Relaxed point defects in BaSrTi2O6 (I4mm)

Each is one defect in a periodic cell, named by the atoms that it adds and removes. Nearby atoms may have rearranged, and its site needn't be the most stable one. Unless it was free, the lattice is the bulk crystal's, which may come from another functional.

O in place of one Sr atom (Ba6O37Sr5Ti12, charge -2), loosely relaxed in r2SCAN:
60
Lattice="2.7871 -8.3613 -4.0103 8.3613 -2.7871 4.0103 -2.7871 -8.3613 4.0103" pbc="T T T"
Ba 2.804 -8.344 -3.953
Ti 2.922 -11.244 -1.995
O 4.257 -9.824 -1.979
Ti 5.528 -8.374 -1.979
Ti 2.768 -5.61 -2.001
O 1.428 -12.554 -1.908
O 7.002 -9.738 -1.904
O 1.452 -4.111 -1.877
O 1.393 -9.171 -0.998
Sr 2.78 -13.96 0.049
Ba 0.016 -5.583 0.038
Ba 5.575 -5.576 0.037
O 0.015 -13.882 0.122
O 5.593 -13.932 0.131
O 2.832 -11.29 0.097
Ba 5.584 -11.156 0.052
Ba -0.005 -11.142 0.061
O 8.341 -11.102 0.094
O 5.677 -8.362 0.105
O 2.807 -5.515 0.105
O 0.045 -2.845 0.113
O 9.804 -12.676 1.743
Ti 2.758 -11.107 1.95
O 9.664 -9.585 1.943
Ti 2.818 -5.677 1.947
O 1.436 -15.296 2.035
Ti 5.559 -13.935 2.006
Ti 8.328 -11.1 2.037
Ti 5.546 -8.389 1.961
Ti -0.01 -8.338 2.005
Ti 8.373 -5.582 2.037
Ti 5.553 -2.792 2.044
O 4.216 -15.321 2.109
O 6.983 -15.323 2.106
O 1.428 -12.526 2.104
O 4.236 -12.53 2.138
O 7.035 -12.532 2.09
O 1.37 -9.781 2.12
O 4.232 -9.792 2.146
O 6.952 -9.757 2.102
O 6.989 -6.976 2.098
O 1.428 -4.219 2.092
O 4.19 -4.191 2.11
O 6.959 -4.203 2.145
O -1.396 -9.74 2.167
O -1.373 -6.908 2.244
O 1.375 -6.926 2.153
O 4.251 -6.928 2.169
Sr 5.591 -16.718 4.012
Sr 0.044 -11.148 4.004
Ba 2.791 -8.375 4.05
Sr 5.543 -5.614 3.997
O 5.597 -13.913 4.144
O 2.793 -11.153 4.145
Sr 5.503 -11.152 4.055
O 5.605 -8.375 4.145
O 8.048 -11.008 4.233
O 0.034 -8.365 4.155
Ti 5.6 -8.354 6.034
O 4.2 -9.756 6.111

O in place of one Sr atom (Ba6O37Sr5Ti12, charge -4), loosely relaxed in r2SCAN:
60
Lattice="2.7871 -8.3613 -4.0103 8.3613 -2.7871 4.0103 -2.7871 -8.3613 4.0103" pbc="T T T"
O 4.183 -9.771 -1.996
Ti 5.563 -8.355 -1.981
O 1.377 -4.233 -1.972
O 1.361 -12.414 -1.9
Ti 2.814 -5.607 -1.931
Ti 2.565 -10.799 -1.8
O 1.676 -9.465 -0.761
Ba 0.078 -16.631 -0.023
Sr 2.828 -13.907 0.005
O 8.295 -10.927 -0.031
O 0.186 -2.858 0.003
O 0.028 -13.915 0.105
O 5.586 -13.945 0.138
Ba 5.591 -11.151 0.07
O 5.688 -8.37 0.071
Sr 8.38 -8.377 0.124
Ba 0.007 -5.563 0.067
Ba 5.571 -5.581 0.077
O 2.778 -5.495 0.083
Sr 2.779 -2.782 0.126
O 2.847 -11.386 0.191
Ba -0.063 -11.206 0.182
O 9.636 -12.643 1.118
O 1.454 -15.274 2.031
O 9.739 -9.754 2.008
Ti 0.066 -8.358 1.985
Ti 5.584 -8.41 1.966
Ti 2.752 -5.569 1.995
O 4.134 -1.397 1.983
O 4.204 -15.339 2.098
O 6.959 -15.344 2.119
Ti 5.584 -13.932 2.108
O 1.373 -12.553 2.147
O 7.075 -12.559 2.107
Ti 2.79 -11.12 2.053
O -1.404 -9.729 2.087
O 6.925 -9.704 2.12
O 1.356 -6.956 2.142
O -1.36 -6.864 2.131
O 4.207 -6.948 2.124
O 6.956 -6.939 2.097
O 1.446 -4.232 2.126
O 4.202 -4.193 2.104
O 6.973 -4.168 2.105
Ti 5.587 -2.773 2.125
O 4.233 -12.546 2.156
Ti 8.686 -11.36 2.18
O 1.335 -9.8 2.165
O 4.208 -9.808 2.152
Ti 8.364 -5.565 2.18
Sr 5.583 -11.153 4.024
Ba 2.787 -8.371 4.047
Sr 5.403 -5.713 3.973
O 5.579 -13.926 4.08
O 2.794 -11.165 4.098
O 0.001 -8.326 4.118
O 5.586 -8.312 4.137
O 8.136 -11.066 4.172
O 4.211 -9.723 6.045
Ti 5.608 -8.324 6.041

O in place of one Sr atom (Ba6O37Sr5Ti12, charge -1, atomic moments summing to 0.9 μB), loosely relaxed in r2SCAN:
60
Lattice="2.7871 -8.3613 -4.0103 8.3613 -2.7871 4.0103 -2.7871 -8.3613 4.0103" pbc="T T T"
Ba 2.794 -8.351 -3.96
Ti 2.957 -11.314 -1.994
O 1.461 -9.876 -2.022
O 4.255 -9.844 -1.995
Ti 5.513 -8.381 -1.983
Ti 2.79 -5.588 -2.005
O 1.42 -12.524 -1.92
O 7.01 -9.74 -1.885
O 1.446 -4.106 -1.873
O 1.605 -8.926 -1.068
Ba 5.564 -11.16 0.04
Ba 0.014 -5.607 0.036
Ba 5.572 -5.576 0.021
Sr 2.785 -13.977 0.054
O 0.016 -13.879 0.117
O 5.601 -13.934 0.132
O 2.818 -11.268 0.084
Ba -0.002 -11.141 0.075
O 8.359 -11.148 0.138
O 5.658 -8.364 0.107
O 2.809 -5.523 0.106
O -0.006 -2.82 0.141
Ti 2.772 -11.104 1.941
O 9.654 -9.577 1.943
Ti 5.508 -8.36 1.949
Ti 2.811 -5.698 1.938
O 1.426 -15.306 2.023
Ti 5.556 -13.941 1.995
Ti 8.254 -11.043 2.019
Ti -0.011 -8.361 2.014
Ti 8.356 -5.586 2.028
Ti 5.543 -2.8 2.013
O 4.206 -15.323 2.102
O 6.985 -15.325 2.119
O 1.418 -12.531 2.093
O 4.228 -12.53 2.128
O 7.029 -12.532 2.101
O 1.362 -9.798 2.128
O 4.224 -9.786 2.14
O 6.935 -9.76 2.091
O 6.989 -6.986 2.097
O 1.382 -6.945 2.146
O 1.442 -4.259 2.097
O 4.192 -4.185 2.106
O 6.962 -4.196 2.134
O -1.406 -9.745 2.17
O -1.365 -6.913 2.222
O 4.254 -6.931 2.17
Sr 5.587 -16.695 3.985
Sr 0.038 -11.152 3.995
Sr 5.55 -5.61 3.996
O 5.598 -13.922 4.148
Sr 5.5 -11.159 4.058
O 2.792 -11.15 4.143
O 0.032 -8.373 4.149
Ba 2.793 -8.37 4.062
O 5.604 -8.38 4.145
O 8.075 -11.088 4.208
Ti 5.578 -8.359 6.019
O 4.212 -9.76 6.122

O in place of one Ti atom (Ba6O37Sr6Ti11, charge -2), loosely relaxed in r2SCAN:
60
Lattice="2.7871 -8.3613 -4.0103 8.3613 -2.7871 4.0103 -2.7871 -8.3613 4.0103" pbc="T T T"
O 2.755 -6.512 -2.12
Ti 2.783 -11.165 -2.032
O 4.267 -9.858 -2.042
O 1.412 -9.778 -2.007
Ti 5.613 -8.491 -1.983
O 3.944 -7.143 -1.581
O 1.569 -7.115 -1.517
Sr 2.712 -13.917 0.019
O 5.576 -8.38 0.026
Ba 5.459 -5.562 0.013
Ba 0.084 -5.546 -0.005
O 5.547 -13.949 0.145
Ba 0.009 -11.269 0.07
Ba 5.584 -11.144 0.061
O 2.794 -11.021 0.059
O 8.455 -10.973 0.14
O 0.012 -8.442 0.06
Sr 8.431 -8.347 0.073
O 0.045 -2.8 0.054
Sr 2.782 -8.446 0.211
O 2.78 -5.295 0.317
Ti 5.503 -13.973 2.02
O 7.04 -12.563 2.008
O 1.566 -12.497 1.98
Ti 2.773 -11.19 1.984
Ti 8.343 -11.246 2.01
Ti -0.01 -8.349 1.967
O 1.394 -6.998 2.047
O 4.171 -6.947 2.05
O 6.924 -6.913 1.994
O 9.602 -6.891 1.952
O 4.223 -18.042 2.072
O 6.874 -15.348 2.071
O 4.058 -15.247 2.082
O 4.267 -12.449 2.079
O -1.397 -9.724 2.075
O 1.373 -9.747 2.127
O 4.237 -9.702 2.092
O 7.049 -9.739 2.092
Ti 5.583 -8.341 2.064
Ti 2.759 -5.544 2.057
O 6.908 -4.146 2.121
O 1.283 -4.225 2.249
O 4.203 -4.132 2.247
O 8.459 -16.712 3.774
Sr -0.021 -11.251 3.822
O 5.542 -13.811 4.045
Sr 5.576 -11.124 4.008
Ba -2.767 -8.362 4.008
Ba 2.78 -8.357 4.037
O 5.595 -8.275 3.971
Sr 5.588 -5.613 4.007
O 2.735 -11.172 4.112
O -0.048 -8.225 4.127
O 4.201 -9.786 5.95
O 6.991 -9.767 5.926
Ti 5.589 -13.962 5.979
Ti 2.815 -11.186 5.994
Ti 5.571 -8.375 6.025
O 6.944 -6.92 5.964

O in place of one Ti atom (Ba6O37Sr6Ti11, charge -4), loosely relaxed in r2SCAN:
60
Lattice="2.7871 -8.3613 -4.0103 8.3613 -2.7871 4.0103 -2.7871 -8.3613 4.0103" pbc="T T T"
O 1.434 -12.556 -1.981
Ti 2.8 -11.104 -1.993
Ti 5.57 -8.346 -1.997
O 1.35 -9.89 -1.894
O 4.177 -9.74 -1.905
O 7.085 -9.733 -1.865
O 1.807 -7.424 -1.846
O 1.39 -3.916 -1.818
Ba 0.062 -16.665 -0.002
Ba 5.616 -11.119 0.025
Ba 5.515 -5.583 -0.03
Sr 2.68 -13.917 0.121
O 5.595 -13.849 0.125
Ba 0.025 -11.233 0.114
O 2.839 -11.171 0.059
O 8.409 -11.236 0.117
O 0.058 -8.297 0.063
Sr 2.889 -8.316 0.127
O 5.618 -8.328 0.06
Ba 0.086 -5.515 0.087
O -0.03 -2.704 0.097
O 2.806 -5.64 0.256
O 1.637 -15.366 1.946
O 9.096 -9.328 1.864
O 4.256 -15.307 2.019
O 6.997 -15.296 1.99
Ti 5.627 -13.896 1.999
Ti 2.814 -11.167 1.991
Ti 8.41 -11.142 2.04
O 1.402 -9.723 2.009
O 4.118 -9.622 2.009
Ti 0.036 -8.374 2.026
Ti 2.81 -5.557 2.038
O 7.018 -12.564 2.13
O 4.28 -12.452 2.127
O 1.537 -12.428 2.081
O 6.756 -9.894 2.13
Ti 5.626 -8.391 2.086
O 7.005 -6.991 2.059
O -1.323 -6.935 2.064
O 6.923 -4.177 2.059
O 1.403 -4.143 2.072
O 4.18 -4.128 2.057
O 1.391 -6.953 2.179
O 4.234 -6.898 2.155
Sr 5.623 -16.623 3.847
O 8.33 -16.704 3.863
Sr 0.052 -11.292 3.935
O 0.045 -8.523 4.043
O 5.606 -8.366 4.022
Sr 5.624 -5.556 4.036
O 5.575 -13.968 4.065
O 2.8 -11.102 4.085
Sr 5.619 -11.137 4.059
Ba 2.819 -8.345 4.054
Ti 5.6 -13.964 6.007
O 6.924 -12.427 5.963
Ti 2.823 -11.142 5.998
O 4.223 -9.787 6.016
Ti 5.64 -8.348 6.086

O in place of one Ti atom (Ba6O37Sr6Ti11, charge -6), loosely relaxed in r2SCAN:
60
Lattice="2.7871 -8.3613 -4.0103 8.3613 -2.7871 4.0103 -2.7871 -8.3613 4.0103" pbc="T T T"
Ba 2.632 -7.905 -3.625
Ti 2.725 -11.135 -2.061
O 4.232 -9.848 -2.01
O 4.238 -7.157 -1.691
O 1.37 -7.538 -1.311
O 0.779 -14.097 -0.437
Ba 0.369 -5.447 -0.374
Sr 8.118 -8.347 -0.144
Ba 5.528 -5.561 0.021
O 5.556 -14.027 0.116
Ba 5.577 -11.16 0.085
O 2.786 -11.085 0.081
O 8.348 -11.048 0.125
O 5.6 -8.477 0.112
Sr 3.007 -13.883 0.189
Ba -0.04 -11.699 0.232
Sr 2.968 -8.425 0.158
Sr 2.964 -2.779 0.191
O 2.887 -5.347 0.271
O 9.858 -8.351 1.085
O 6.999 -12.705 1.929
Ti -0.079 -8.372 1.911
O 1.441 -7.094 1.927
Ti 2.723 -16.69 1.971
O 1.681 -12.587 2.034
Ti 2.761 -11.178 2.034
O 7.01 -6.983 1.997
O 4.209 -6.941 2.018
Ti 2.784 -5.561 2.021
O 6.91 -15.433 2.111
O 4.139 -15.288 2.085
Ti 5.67 -13.976 2.088
O 9.674 -12.71 2.055
O 4.31 -12.476 2.079
O 4.169 -9.713 2.1
Ti 5.648 -8.33 2.063
Ti 5.635 -2.758 2.117
Ti 8.355 -11.276 2.201
O 6.944 -9.859 2.219
O 1.269 -9.844 2.189
O 1.297 -4.259 2.172
O 6.757 -4.236 2.164
O 4.129 -4.126 2.22
O -1.242 -11.771 2.447
O 5.488 -8.239 3.939
Sr 5.55 -11.128 4.014
Ba 2.793 -8.372 4.035
Sr 5.596 -5.559 4.048
O 5.611 -13.795 4.118
O 8.137 -11.684 4.14
O 2.807 -11.174 4.131
O -0.044 -8.203 4.064
O 8.235 -5.419 4.104
O 7.15 -9.674 5.431
O 6.933 -6.898 5.765
Ti 5.818 -8.422 5.909
O 1.433 -9.752 6.022
O 4.294 -9.834 6.007
Ti 5.642 -13.683 6.12
O 6.582 -12.052 6.206

O in place of one Ti atom (Ba6O37Sr6Ti11, charge -1, atomic moments summing to 0.9 μB), loosely relaxed in r2SCAN:
60
Lattice="2.7871 -8.3613 -4.0103 8.3613 -2.7871 4.0103 -2.7871 -8.3613 4.0103" pbc="T T T"
Ti 2.795 -11.171 -2.02
O 4.229 -9.773 -1.981
Ti 5.665 -8.53 -1.971
O 1.438 -9.702 -1.94
O 7.018 -9.7 -1.91
O 1.613 -6.906 -1.886
O 2.78 -6.188 -1.949
O 3.847 -7.008 -1.793
Sr 2.714 -13.935 0.003
O 0.081 -8.366 0.036
O 5.519 -8.339 0.001
Ba 5.478 -5.581 0.022
Ba 0.063 -5.545 0.017
O 5.532 -13.931 0.148
Ba -0.008 -11.283 0.086
Ba 5.571 -11.158 0.065
O 2.793 -11.057 0.066
O 8.437 -11.051 0.132
Sr 8.478 -8.368 0.108
O 0.018 -2.771 0.073
Sr 2.793 -8.471 0.151
O 2.771 -5.418 0.309
O 9.73 -15.27 1.985
Ti 5.473 -14.004 2.029
O 7.019 -12.575 2.046
O 1.554 -12.505 2.003
Ti 8.294 -11.308 2.027
Ti 2.77 -11.207 1.994
O -1.403 -9.706 2.035
Ti -0.006 -8.357 1.99
O 6.929 -6.926 2.024
O 9.635 -6.868 2.019
Ti 5.613 -2.848 1.994
O 6.877 -15.361 2.055
O 4.037 -15.252 2.052
O 4.274 -12.459 2.105
O 1.385 -9.743 2.094
O 4.238 -9.711 2.075
O 7.069 -9.724 2.052
Ti 5.582 -8.368 2.061
O 1.383 -6.979 2.099
O 4.183 -6.947 2.106
Ti 2.782 -5.582 2.068
O 6.919 -4.159 2.094
O 1.312 -4.185 2.196
O 4.197 -4.144 2.209
O 8.412 -16.774 3.81
Sr -0.013 -11.312 3.843
O 5.537 -13.879 4.05
Sr 5.567 -11.147 4.036
Ba -2.758 -8.395 3.996
Ba 2.787 -8.38 4.03
O 5.607 -8.329 3.984
Sr 5.582 -5.635 4.01
O 2.744 -11.161 4.114
O -0.041 -8.282 4.123
Ti 5.585 -13.98 5.979
O 4.197 -9.791 5.975
O 7.003 -9.754 5.954
Ti 5.567 -8.381 6.035

O in place of one Ti atom (Ba6O37Sr6Ti11, charge -3, atomic moments summing to 0.9 μB), loosely relaxed in r2SCAN:
60
Lattice="2.7871 -8.3613 -4.0103 8.3613 -2.7871 4.0103 -2.7871 -8.3613 4.0103" pbc="T T T"
O 1.426 -12.509 -2.002
Ti 2.806 -11.136 -2.008
Ti 5.541 -8.379 -1.998
O 1.354 -9.798 -1.915
O 7.057 -9.754 -1.881
O 4.155 -9.724 -1.894
O 1.339 -3.955 -1.865
O 2.03 -7.326 -1.792
Ba 5.598 -11.125 0.038
O 0.105 -8.294 0.05
Ba 5.474 -5.592 -0.032
Sr 2.648 -13.928 0.099
O 5.612 -13.866 0.134
Ba -0.001 -11.26 0.113
O 8.397 -11.166 0.148
O 2.816 -11.139 0.063
O 5.618 -8.344 0.063
Ba 0.063 -5.52 0.063
O 0.004 -2.703 0.098
Sr 2.893 -8.389 0.204
O 2.78 -5.585 0.262
O 1.671 -15.346 1.937
O 9.385 -9.312 1.876
O 4.275 -15.346 2.028
O 6.999 -15.28 2.005
Ti 5.549 -13.966 2.003
Ti 2.792 -11.18 1.99
O 1.438 -9.7 2.009
Ti 0.026 -8.36 2.026
O -1.339 -6.939 2.02
Ti 2.793 -5.568 2.035
O 4.242 -12.503 2.09
O 1.503 -12.413 2.08
Ti 8.31 -11.263 2.059
O 6.924 -9.797 2.111
O 4.215 -9.7 2.061
Ti 5.618 -8.373 2.076
O 4.195 -6.948 2.122
O 6.963 -6.939 2.068
O 4.196 -4.158 2.108
O 1.393 -4.129 2.096
O 6.936 -4.145 2.084
O 6.981 -12.517 2.151
O 1.368 -6.928 2.19
Sr 5.584 -16.667 3.905
O 8.381 -16.71 3.85
Sr 0.016 -11.3 3.906
O 0.033 -8.521 4.037
Ba 2.807 -8.366 4.042
Ba -2.731 -8.317 3.988
O 5.612 -8.345 4.009
Sr 5.609 -5.582 4
O 5.547 -13.941 4.057
O 2.8 -11.123 4.092
Sr 5.578 -11.123 4.05
Ti 5.584 -13.946 5.982
O 6.949 -12.443 5.961
Ti 2.796 -11.149 5.989
O 4.204 -9.759 6.017
Ti 5.608 -8.344 6.08

O in place of one Ti atom (Ba6O37Sr6Ti11, charge -5, atomic moments summing to 0.9 μB), loosely relaxed in r2SCAN:
60
Lattice="2.7871 -8.3613 -4.0103 8.3613 -2.7871 4.0103 -2.7871 -8.3613 4.0103" pbc="T T T"
Ba 2.755 -8.283 -3.844
Ti 2.786 -11.152 -1.97
O 4.275 -9.894 -2.008
Ti 5.546 -8.356 -1.973
O 1.43 -9.765 -1.907
O 7.068 -9.723 -1.826
O 4.224 -7.202 -1.757
O 1.313 -3.984 -1.808
O 0.909 -14.387 -0.253
Sr 2.789 -2.908 -0.061
Sr 2.778 -8.222 0.017
Ba 5.481 -5.583 0.017
Ba 0.097 -5.549 0.014
O 5.512 -13.873 0.135
O 8.355 -11.167 0.117
O 2.82 -11.058 0.089
Ba 5.586 -11.121 0.104
O 0.095 -8.489 0.094
O -0.046 -2.759 0.118
Ba 0.038 -11.255 0.164
O 5.544 -8.412 0.163
Sr 3.03 -13.816 0.268
Sr 8.108 -8.445 0.25
O 2.778 -5.525 0.296
O 6.978 -15.224 1.8
O 9.696 -15.254 2.006
Ti -0.027 -8.318 2.048
Ti 8.381 -5.575 2.049
O 4.179 -15.323 2.121
Ti 5.673 -13.945 2.091
O 6.964 -12.575 2.132
O 1.552 -12.485 2.06
O 4.239 -12.463 2.137
Ti 2.752 -11.149 2.062
Ti 8.411 -11.144 2.118
O 9.62 -9.852 2.143
O 1.391 -7.011 2.116
O 6.945 -6.973 2.066
Ti 2.797 -5.537 2.089
O 6.862 -4.209 2.132
O 4.122 -4.135 2.15
Ti 5.604 -2.767 2.066
O 1.35 -9.783 2.151
O 6.911 -9.81 2.171
O 4.158 -9.693 2.159
Ti 5.529 -8.356 2.165
O 4.18 -6.921 2.162
O 1.295 -4.232 2.182
O 7.489 -16.383 3.769
O 5.587 -8.313 4.049
O 5.567 -13.926 4.094
O 2.722 -11.159 4.139
Sr 5.577 -11.15 4.064
Ba 2.775 -8.367 4.107
O -0.001 -8.338 4.091
Sr 5.61 -5.571 4.085
O 7.001 -9.844 5.711
O 4.273 -9.875 5.945
O 6.896 -12.478 6.104
Ti 5.613 -8.373 6.167

Ba in place of one O atom (Ba7O35Sr6Ti12, charge +4), loosely relaxed in r2SCAN:
60
Lattice="2.7871 -8.3613 -4.0103 8.3613 -2.7871 4.0103 -2.7871 -8.3613 4.0103" pbc="T T T"
Ti 2.774 -11.209 -1.952
O 1.402 -9.789 -1.967
O 4.156 -9.783 -1.987
O 6.935 -9.737 -1.958
O 1.487 -4.276 -1.943
O 1.36 -12.623 -1.83
O 1.507 -6.978 -1.75
Ti 2.907 -5.501 -1.434
Sr 7.703 -8.301 -0.077
Ba 5.565 -11.145 0.045
Ba 0.041 -10.993 0.024
Sr 2.718 -8.476 0.028
O 5.358 -8.326 0.011
Ba 0.042 -5.598 0.032
Ba 0.054 -0.396 -0.024
O 5.585 -13.959 0.121
Sr 2.948 -13.924 0.089
O 2.799 -11.15 0.1
O 8.538 -10.905 0.068
O -0.047 -8.34 0.099
Ba 5.645 -5.51 0.096
O -0.016 -2.925 0.083
Sr 2.815 -2.7 0.105
O 2.903 -5.421 0.288
Ti 2.664 -16.686 1.908
O 1.317 -15.249 1.905
Ti 5.434 -8.341 1.911
O 6.985 -6.999 1.944
O 4.117 -15.309 2.043
O 1.378 -12.586 2
O 7.005 -12.539 2.009
Ti 2.795 -11.141 2.018
Ti 8.377 -11.053 1.966
O 6.981 -9.742 1.984
Ti -0.02 -8.37 1.99
Ti 8.355 -5.673 1.985
O 7.023 -4.24 2.03
O 7.022 -15.409 2.069
Ti 5.625 -13.93 2.083
O 4.22 -12.539 2.112
O -1.35 -9.818 2.053
O 4.173 -9.762 2.096
O 1.402 -9.745 2.058
O -1.444 -6.927 2.148
O 1.408 -6.944 2.085
O 4.185 -6.95 2.108
Ti 2.765 -5.59 2.25
O 1.397 -4.203 2.152
O 4.269 -4.148 2.221
O 5.68 -8.285 3.863
O 5.648 -14.026 4.048
Sr 5.574 -11.225 3.995
Sr 5.589 -5.486 4.009
Ba 7.79 -17.009 4.103
O 2.726 -11.17 4.09
O -0.031 -8.371 4.061
Ba 2.727 -8.386 4.055
Ti 5.658 -8.344 5.581
O 4.276 -9.742 5.921
Ti 2.766 -11.118 6.004

Sr in place of one O atom (Ba6O35Sr7Ti12, charge +4), loosely relaxed in r2SCAN:
60
Lattice="2.7871 -8.3613 -4.0103 8.3613 -2.7871 4.0103 -2.7871 -8.3613 4.0103" pbc="T T T"
O 1.393 -9.827 -1.995
O 4.16 -9.77 -1.959
O 1.387 -12.61 -1.859
Ti 2.801 -11.197 -1.939
O 6.959 -9.709 -1.939
O 1.481 -7.067 -1.737
Ti 2.915 -5.462 -1.538
Sr 7.743 -8.127 -0.07
Sr 2.907 -13.93 0.047
Ba 0.023 -11.078 0.028
Ba 5.592 -11.107 0.045
Sr 2.743 -8.445 0.047
O 5.369 -8.293 0.015
Ba 0.041 -5.593 0.017
Ba 0.131 -0.449 -0.025
O 5.62 -13.986 0.12
O 2.801 -11.147 0.102
O 8.561 -10.888 0.072
Ba 5.601 -5.472 0.104
O 0.066 -2.959 0.062
Sr 2.861 -2.709 0.148
O 2.838 -5.434 0.214
O 1.253 -15.201 1.743
Ti 2.698 -16.654 1.907
Ti 5.479 -8.318 1.942
O 4.06 -15.296 2.026
O 6.999 -12.592 1.996
Ti 2.802 -11.09 2.015
Ti 8.42 -11.053 1.988
O 6.974 -9.751 2.003
O 1.423 -9.714 2.05
Ti 0.027 -8.356 1.987
O 6.958 -6.998 1.971
Ti 5.602 -13.838 2.074
O 1.368 -12.511 2.071
O 4.222 -12.533 2.084
O -1.334 -9.892 2.064
O 4.183 -9.759 2.11
O 4.164 -6.953 2.073
O 1.378 -6.944 2.078
O 7.017 -4.275 2.063
O -1.473 -6.927 2.235
Ti 2.804 -5.551 2.225
O 1.409 -4.205 2.172
O 4.241 -4.153 2.198
O 7.009 -15.568 2.312
O 5.628 -8.243 3.932
O 5.574 -13.941 4.041
Sr 5.583 -11.175 4.008
Sr 5.622 -5.475 3.988
Sr 7.533 -17.35 4.11
O 2.742 -11.15 4.101
O 8.276 -11.146 4.121
O -0.002 -8.419 4.065
Ba 2.764 -8.351 4.07
Ti 5.669 -8.311 5.679
O 7.027 -15.599 5.792
O 4.284 -9.829 5.922
Ti 5.574 -13.984 5.975
Ti 2.795 -11.058 6.012

Sr in place of one Ti atom (Ba6O36Sr7Ti11, charge -2), loosely relaxed in r2SCAN:
60
Lattice="2.7871 -8.3613 -4.0103 8.3613 -2.7871 4.0103 -2.7871 -8.3613 4.0103" pbc="T T T"
Ba 2.779 -8.345 -3.977
Ti 2.765 -11.147 -2.042
O 4.233 -9.838 -1.978
Sr 2.788 -5.57 -1.998
O 1.368 -9.82 -1.913
O 7.031 -9.765 -1.899
O 1.269 -7.217 -1.782
O 4.313 -7.188 -1.791
O 1.279 -3.928 -1.811
Sr 2.815 -13.938 -0.105
Ba -0.002 -11.161 0.026
Ba 5.577 -11.154 0.028
Sr 2.773 -8.407 0.014
Ba -0.002 -5.574 0.016
Ba 5.557 -5.577 0.025
O 5.534 -13.93 0.117
O 8.358 -11.154 0.094
O 2.796 -11.117 0.067
O -0.072 -8.434 0.105
O 5.67 -8.406 0.111
O -0.053 -2.723 0.096
O 2.787 -5.525 0.291
Ti 2.812 -16.772 1.973
O 6.956 -15.324 2.017
Ti 5.565 -13.941 2.008
Ti 8.306 -11.183 1.983
Ti 2.83 -11.122 1.965
O 1.409 -9.691 2.049
O 4.189 -9.693 2.05
Ti -0.014 -8.371 1.968
Ti 5.584 -8.348 2.014
O -1.361 -6.95 2.006
O 4.214 -15.356 2.083
O 6.946 -12.605 2.085
O 4.222 -12.505 2.081
O 6.927 -9.806 2.104
O 1.364 -6.959 2.113
O 4.192 -6.952 2.108
O 6.939 -6.935 2.062
Ti 2.779 -5.571 2.072
O 1.339 -4.204 2.141
O 4.182 -4.165 2.12
O 6.916 -4.159 2.118
O 1.518 -12.325 2.18
O 8.446 -16.698 3.793
Sr 5.502 -16.732 3.92
Sr -0.014 -11.116 4.009
Sr 5.585 -11.114 4.016
Ba 2.799 -8.359 4.029
O 5.591 -8.37 4.015
Sr 5.581 -5.586 4.03
O 5.541 -13.919 4.079
O 2.839 -11.114 4.119
O 0.011 -8.394 4.084
Ti 5.529 -13.892 5.992
Ti 2.788 -11.155 5.989
O 4.188 -9.763 6.049
Ti 5.572 -8.369 5.982
O 6.977 -6.958 5.986
O 6.904 -12.463 6.083

Ti in place of one O atom (Ba6O35Sr6Ti13, charge +2), loosely relaxed in r2SCAN:
60
Lattice="2.7871 -8.3613 -4.0103 8.3613 -2.7871 4.0103 -2.7871 -8.3613 4.0103" pbc="T T T"
Ti 2.88 -11.163 -2.055
O 1.437 -9.751 -2.008
O 4.18 -9.786 -1.977
O 6.92 -9.76 -1.929
Ti 2.996 -5.525 -1.816
Ba 0.064 -5.594 -0.076
Ba 5.566 -11.177 0.042
Ba 0.123 -11.043 0.023
Sr 2.845 -8.404 0.041
O 0.16 -8.315 0.033
O 0.154 -2.875 0.023
Ba 0.109 -0.137 -0.013
O 5.674 -13.985 0.143
Sr 2.931 -13.946 0.055
O 8.259 -11.315 0.073
O 2.807 -11.157 0.105
O 5.34 -8.355 0.061
Sr 7.605 -8.327 0.078
O 2.685 -5.638 0.091
Ba 5.581 -5.527 0.092
O 9.716 -9.68 1.611
Ti 2.749 -16.718 1.944
Ti 8.427 -11.139 1.911
O 1.376 -15.312 1.978
Ti 2.867 -11.126 2.001
O -1.336 -9.835 2.001
Ti 0.126 -8.35 1.973
O -1.387 -7.031 2
O -1.336 -4.18 2.005
O 4.172 -4.184 2.027
O 4.129 -15.352 2.074
Ti 5.621 -13.917 2.08
O 4.19 -12.576 2.055
O 6.969 -12.59 2.132
O 4.17 -9.793 2.093
O 6.919 -9.776 2.059
O 1.444 -9.741 2.108
Ti 5.488 -8.345 2.13
O 1.364 -6.96 2.15
O 4.121 -6.977 2.079
O 6.903 -6.986 2.076
Ti 2.823 -5.566 2.063
O 1.396 -4.213 2.137
O 6.999 -4.202 2.118
Ti 5.613 -2.776 2.054
O 1.393 -12.483 2.168
O 6.984 -15.464 2.5
Ti 7.257 -16.764 4.013
Sr 5.651 -11.189 3.97
O 5.44 -8.362 4.046
Sr 5.627 -5.53 3.984
O 5.474 -13.863 4.078
Sr 0.103 -11.073 4.092
O -0.001 -8.394 4.066
O 2.911 -11.101 4.178
Ba 2.795 -8.357 4.151
O 6.967 -15.488 5.607
Ti 5.631 -13.913 5.948
Ti 5.842 -8.361 5.919
O 4.128 -9.689 6.52
